Relaxed structures: Fm-3m K2O(110) on Fd-3m C(110)

1 cell of K2O(110) on 3 of C(110), with [1-10] along [1-1-2]; the film is strained by −2.6% and −2.6% in the plane and +2.4% along its normal. The learned potential PET-MAD placed the film on the substrate, for up to three pairs of terminations. DFT then relaxed up to 6 Å on each side of the interface, with the rest of the substrate held and the rest of the film rigid, and the same atoms of each slab alone.

The interface (66 C, 6 H, 18 K and 9 O atoms), relaxed in r2SCAN+rVV10:
99
Lattice="2.5165 3.5588 0 -5.0329 3.5588 0 0 0 48" pbc="T T F"
H -0.001 1.197 6.687
H -3.775 3.25 6.687
H -1.259 3.25 6.687
H 1.258 3.25 6.687
H -2.518 4.755 6.687
H -0.001 4.755 6.687
C -2.517 1.797 7.598
C 0 1.797 7.598
C -1.258 2.65 7.598
C 1.258 2.65 7.598
C -2.517 5.356 7.598
C -1.258 6.209 7.598
C 0 0.886 8.827
C -3.775 3.561 8.827
C -1.259 3.561 8.827
C 1.258 3.561 8.827
C -2.517 4.444 8.827
C 0 4.444 8.827
C 0 1.778 10.083
C -1.259 2.669 10.082
C 1.258 2.669 10.082
C -2.516 5.337 10.083
C 0 5.337 10.083
C -1.259 6.228 10.082
C 0 0.89 11.337
C -3.775 3.559 11.337
C -1.258 3.559 11.337
C 1.258 3.559 11.337
C -2.517 4.449 11.337
C 0 4.449 11.337
C -2.516 1.779 12.595
C 0 1.779 12.595
C -3.775 2.669 12.595
C -1.258 2.669 12.595
C 1.258 2.669 12.595
C -2.517 5.338 12.595
C 0 0.89 13.854
C -3.775 3.559 13.854
C -1.258 3.559 13.854
C 1.258 3.559 13.854
C -2.517 4.449 13.854
C 0 4.449 13.854
C -2.516 1.779 15.112
C 0 1.779 15.112
C -3.775 2.669 15.112
C -1.258 2.669 15.112
C 1.258 2.669 15.112
C -2.517 5.338 15.112
C 0 0.89 16.37
C -3.775 3.559 16.37
C -1.258 3.559 16.37
C 1.258 3.559 16.37
C -2.517 4.449 16.37
C 0 4.449 16.37
C -2.517 1.782 17.625
C -0.003 1.782 17.625
C -1.26 2.668 17.624
C 1.257 2.666 17.624
C -2.517 5.34 17.624
C -1.26 6.225 17.622
C -0.001 0.864 18.908
C -3.777 3.595 18.907
C -1.259 3.595 18.917
C 1.259 3.593 18.911
C -2.518 4.417 18.912
C 0 4.419 18.912
C -2.526 1.88 19.998
C -0.006 1.874 20.009
C -1.265 2.565 19.966
C 1.249 2.564 19.981
C -2.525 5.442 19.982
C -1.267 6.124 19.964
K 1.193 4.395 22.645
K -1.206 6.153 22.909
O -1.236 3.481 23.249
K 0.065 2.552 25.221
K -2.462 4.351 25.308
O -2.455 7.01 25.25
K 1.318 4.338 27.516
K -1.212 6.131 27.548
O -1.204 3.454 27.602
K 0.045 2.57 29.84
K -2.449 4.335 29.838
O -2.461 7.009 29.84
O -1.202 3.45 32.131
K 1.326 4.335 32.129
K -1.214 6.129 32.131
K 0.045 2.57 34.422
K -2.449 4.335 34.42
O -2.461 7.009 34.422
O -1.202 3.45 36.713
K 1.326 4.335 36.712
K -1.214 6.129 36.713
K 0.054 2.564 38.973
K -2.458 4.34 38.974
O -2.462 7.01 39.104
O -1.202 3.447 41.075
K 1.276 4.374 41.355
K -1.146 6.08 41.358

The strained slab of Fm-3m K2O(110) alone (18 K and 9 O atoms), relaxed in r2SCAN+rVV10:
27
Lattice="2.5165 3.5588 0 -5.0329 3.5588 0 0 0 32" pbc="T T F"
K 1.27 4.367 6.78
K -1.15 6.074 6.784
O -1.206 3.442 7.072
O -2.467 7.004 9.028
K 0.049 2.558 9.169
K -2.462 4.333 9.168
K 1.32 4.329 11.415
K -1.22 6.123 11.413
O -1.21 3.447 11.471
K 0.035 2.567 13.701
K -2.459 4.331 13.7
O -2.471 7.006 13.701
O -1.212 3.447 15.992
K 1.316 4.331 15.991
K -1.224 6.126 15.993
K 0.035 2.567 18.284
K -2.459 4.331 18.282
O -2.471 7.006 18.284
O -1.212 3.447 20.575
K 1.316 4.331 20.573
K -1.224 6.126 20.575
K 0.044 2.56 22.835
K -2.468 4.336 22.836
O -2.472 7.007 22.966
O -1.212 3.443 24.937
K 1.266 4.371 25.217
K -1.156 6.077 25.22
